Relaxed crystal structures

NiCoN (P4/mmm), relaxed in r2SCAN:
{"group": "P4/mmm", "cell": {"a": 2.775, "c": 3.644}, "sites": [["Co", "1a", 0, 0, 0], ["N", "1c", 0.5, 0.5, 0], ["Ni", "1d", 0.5, 0.5, 0.5]]}

CoNi2Se (P4/nmm), relaxed in r2SCAN:
{"group": "P4/nmm", "origin": 1, "cell": {"a": 3.518, "c": 9.401}, "sites": [["Co", "2c", 0, 0.5, 0.5018], ["Ni", "4f", 0, 0, 0.3134], ["Se", "2c", 0, 0.5, 0.1493]]}

Co2Ni5Al (P4/mmm), relaxed in r2SCAN:
{"group": "P4/mmm", "cell": {"a": 3.499, "c": 7.072}, "sites": [["Al", "1a", 0, 0, 0], ["Ni", "1c", 0.5, 0.5, 0], ["Ni", "4i", 0, 0.5, 0.2551], ["Co", "1b", 0, 0, 0.5], ["Co", "1d", 0.5, 0.5, 0.5]]}

Co2Ni5In (I4/mmm), relaxed in r2SCAN:
{"group": "I4/mmm", "cell": {"a": 3.609, "c": 14.331}, "sites": [["In", "2a", 0, 0, 0], ["Ni", "2b", 0, 0, 0.5], ["Ni", "8g", 0, 0.5, 0.1357], ["Co", "4e", 0, 0, 0.2504]]}

Co2Ni2Zn (I4/mmm), relaxed in r2SCAN:
{"group": "I4/mmm", "cell": {"a": 2.53, "c": 17.268}, "sites": [["Zn", "2a", 0, 0, 0], ["Ni", "4e", 0, 0, 0.3963], ["Co", "4e", 0, 0, 0.2009]]}

Co2Ni2Ga (I4/mmm), relaxed in r2SCAN:
{"group": "I4/mmm", "cell": {"a": 2.887, "c": 13.591}, "sites": [["Ga", "2a", 0, 0, 0], ["Ni", "4e", 0, 0, 0.3993], ["Co", "4e", 0, 0, 0.2065]]}

CoNi2Zn (P4/mmm), relaxed in r2SCAN:
{"group": "P4/mmm", "cell": {"a": 2.538, "c": 6.912}, "sites": [["Zn", "1a", 0, 0, 0], ["Ni", "2h", 0.5, 0.5, 0.2597], ["Co", "1b", 0, 0, 0.5]]}

LiCo2Ni2 (I4/mmm), relaxed in r2SCAN:
{"group": "I4/mmm", "cell": {"a": 2.482, "c": 17.974}, "sites": [["Li", "2a", 0, 0, 0], ["Ni", "4e", 0, 0, 0.3918], ["Co", "4e", 0, 0, 0.2012]]}

CoNi2Zn (Fm-3m), relaxed in r2SCAN:
{"group": "Fm-3m", "cell": {"a": 5.659}, "sites": [["Zn", "4a", 0, 0, 0], ["Co", "4b", 0.5, 0.5, 0.5], ["Ni", "8c", 0.25, 0.25, 0.25]]}

CoNi2H (P-3m1), relaxed in r2SCAN:
{"group": "P-3m1", "cell": {"a": 2.507, "c": 6.207}, "sites": [["H", "1a", 0, 0, 0], ["Co", "1b", 0, 0, 0.5], ["Ni", "2d", "1/3", "2/3", 0.1765]]}
